Relaxed structures: In0.25Al0.0625Ga0.6875As/In0.25Ga0.75As0.3125P0.6875 on AlAs0.875P0.125(001)

Each layer is strained to the substrate's lattice, and an alloy is one quasirandom cell.

Bulk In0.25Al0.0625Ga0.6875As, strained in its (001) plane (1 Al, 16 As, 11 Ga and 4 In atoms), relaxed in r2SCAN+rVV10:
32
Lattice="7.9762 0 0 0 7.9762 0 0 0 11.749" pbc="T T T"
Ga 4.011 4.005 0.721
In 7.951 4.001 0.707
Ga 4.009 7.962 0.717
In 7.948 7.962 0.708
As 2.083 4.081 2.197
As 2.091 7.886 2.175
As 5.877 0.003 2.273
As 5.893 3.985 2.293
In 2.036 1.983 3.696
Ga 5.924 1.98 3.711
Ga 2.047 5.999 3.69
Ga 5.937 5.996 3.7
As 7.881 1.902 5.145
As 0.007 6.069 5.053
As 3.99 5.983 5.186
As 4.07 1.999 5.277
Ga 4.005 4.011 6.64
In 7.967 4.01 6.634
Ga 4 7.958 6.632
Ga 7.959 7.952 6.623
As 2.008 0.001 8.049
As 2.103 3.986 8.14
As 5.966 7.959 8.072
As 5.881 3.998 8.159
Al 2.045 1.975 9.521
Ga 5.927 1.974 9.523
Ga 2.053 6 9.513
Ga 5.934 5.998 9.52
As -0.001 1.993 10.832
As 7.972 5.982 10.813
As 3.986 1.981 11.042
As 4.008 5.996 11.018

Bulk In0.25Ga0.75As0.3125P0.6875, strained in its (001) plane (5 As, 12 Ga, 4 In and 11 P atoms), relaxed in r2SCAN+rVV10:
32
Lattice="7.9762 0 0 0 7.9762 0 0 0 11.1758" pbc="T T T"
In 0.099 0.023 0.673
Ga 0.049 3.971 0.713
Ga 3.881 7.956 0.719
Ga 3.948 4 0.756
As 5.895 0.002 2.036
P 5.997 3.981 1.953
P 1.991 3.997 2.158
P 2.075 7.969 2.247
Ga 2.007 5.965 3.542
Ga 2.013 2.012 3.553
In 5.972 2.058 3.563
In 5.978 5.914 3.555
P 0.096 2.005 4.972
P 3.897 2.017 4.996
P 0.11 5.967 4.951
P 3.884 5.958 4.974
Ga 0.055 4.001 6.295
Ga 3.936 3.996 6.304
Ga 0.01 7.959 6.256
Ga 3.978 7.967 6.271
P 5.976 4.067 7.539
P 5.987 7.895 7.561
As 1.986 0.011 7.704
P 2.002 3.984 7.668
In 6.002 2.008 9.021
Ga 2.002 5.917 9.014
Ga 5.962 5.964 8.96
Ga 1.969 2.07 9.053
As 7.975 5.881 10.367
As 3.971 5.965 10.449
As 3.882 2.004 10.536
P 0.104 2.109 10.454

A superlattice of the two layers (1 Al, 30 As, 33 Ga, 14 In and 18 P atoms), relaxed in r2SCAN:
96
Lattice="7.9762 0 0 0 7.9762 0 0 0 34.3882" pbc="T T T"
Ga 3.965 7.957 0.739
In 0.023 4.003 0.787
Ga 3.949 4.01 0.827
In 0.012 7.963 0.756
As 5.87 0.003 2.267
As 5.893 3.986 2.317
As 2.071 4.085 2.334
As 2.098 7.882 2.258
Ga 5.919 1.975 3.728
Ga 5.932 6.001 3.719
In 2.032 1.968 3.779
Ga 2.043 6.012 3.779
As 7.963 6.074 5.1
As 7.86 1.899 5.186
As 4.004 5.986 5.234
As 4.084 1.997 5.319
Ga 4.011 4.009 6.68
In 7.96 4.008 6.671
Ga 4.004 7.96 6.673
Ga 7.946 7.953 6.658
As 1.999 0.003 8.072
As 5.965 7.959 8.103
As 2.101 3.985 8.173
As 5.879 3.995 8.201
Al 2.039 1.968 9.549
Ga 5.927 1.963 9.548
Ga 2.046 6.007 9.539
Ga 5.934 6.005 9.543
As 7.964 5.987 10.839
As 7.969 1.982 10.857
As 4.01 6.015 11.031
As 3.988 1.956 11.058
Ga 4.018 4.002 12.429
In 7.924 3.997 12.467
Ga 4.012 7.956 12.521
In 7.935 7.959 12.49
As 2.099 4.079 13.875
As 5.853 3.985 14.035
As 2.074 7.877 13.959
As 5.886 0.001 14.091
In 2.035 2.024 15.407
Ga 2.046 5.941 15.411
Ga 5.902 2.014 15.496
Ga 5.92 5.961 15.487
As 0.031 5.875 16.78
As 7.902 2.098 16.868
As 3.942 5.97 16.949
As 4.02 1.997 17.04
In 0.08 7.953 18.32
Ga 0.029 4.006 18.357
Ga 3.958 4.004 18.414
Ga 3.911 7.954 18.391
P 5.996 4.02 19.62
As 5.905 7.952 19.722
P 1.985 3.986 19.788
P 2.073 0.004 19.877
Ga 2.009 2.013 21.195
In 5.981 2.068 21.194
Ga 2.01 5.965 21.169
In 5.975 5.913 21.253
P 0.098 2.009 22.612
P 3.902 2.021 22.627
P 0.127 5.968 22.597
P 3.868 5.957 22.629
Ga 0.062 4.001 23.934
Ga 0.018 7.963 23.891
Ga 3.978 7.973 23.908
Ga 3.935 3.992 23.95
P 5.984 4.068 25.173
P 5.995 7.897 25.188
As 1.986 0.016 25.339
P 2 3.981 25.309
Ga 2.001 5.919 26.643
Ga 5.975 5.969 26.585
In 6.017 2.006 26.651
Ga 1.966 2.069 26.686
As 0.005 5.887 28.009
As 3.889 2.005 28.141
P 0.112 2.105 28.097
As 3.981 5.97 28.054
In 0.117 0.025 29.504
Ga 0.059 3.971 29.525
Ga 3.962 4.003 29.522
Ga 3.89 7.959 29.489
P 5.986 3.969 30.738
As 5.881 0.019 30.82
P 2.032 4.002 30.94
P 2.123 7.967 31.047
Ga 2.066 2.024 32.331
In 5.945 5.918 32.307
Ga 2.058 5.956 32.34
In 5.929 2.06 32.367
P 0.096 5.97 33.627
P 0.117 2.007 33.653
P 3.92 5.947 33.826
P 3.887 2.031 33.872
